Relaxed crystal structures

ScOI (P4/nmm), relaxed in r2SCAN+D4:
{"group": "P4/nmm", "origin": 2, "cell": {"a": 3.716, "c": 9.155}, "sites": [["Sc", "2c", 0.25, 0.25, 0.1065], ["O", "2a", 0.75, 0.25, 0], ["I", "2c", 0.25, 0.25, 0.6873]]}

LiCuTe (P4/nmm), relaxed in r2SCAN+D4:
{"group": "P4/nmm", "origin": 2, "cell": {"a": 4.156, "c": 6.52}, "sites": [["Cu", "2a", 0.75, 0.25, 0], ["Te", "2c", 0.25, 0.25, 0.255], ["Li", "2c", 0.25, 0.25, 0.6937]]}

CuKrI (P4/nmm), relaxed in r2SCAN+D4:
{"group": "P4/nmm", "origin": 2, "cell": {"a": 4.064, "c": 12.204}, "sites": [["Cu", "2a", 0.75, 0.25, 0], ["I", "2c", 0.25, 0.25, 0.1388], ["Kr", "2c", 0.25, 0.25, 0.6142]]}

CuKrI (P4/nmm), relaxed in r2SCAN+rVV10:
{"group": "P4/nmm", "origin": 2, "cell": {"a": 4.045, "c": 11.851}, "sites": [["Cu", "2a", 0.75, 0.25, 0], ["I", "2c", 0.25, 0.25, 0.1433], ["Kr", "2c", 0.25, 0.25, 0.6119]]}

CuKrBr (P4/nmm), relaxed in r2SCAN+D4:
{"group": "P4/nmm", "origin": 2, "cell": {"a": 3.848, "c": 11.902}, "sites": [["Cu", "2a", 0.75, 0.25, 0], ["Br", "2c", 0.25, 0.25, 0.134], ["Kr", "2c", 0.25, 0.25, 0.624]]}

AgXeI (P4/nmm), relaxed in r2SCAN+D4:
{"group": "P4/nmm", "origin": 2, "cell": {"a": 4.412, "c": 12.902}, "sites": [["Ag", "2a", 0.75, 0.25, 0], ["I", "2c", 0.25, 0.25, 0.1454], ["Xe", "2c", 0.25, 0.25, 0.6208]]}
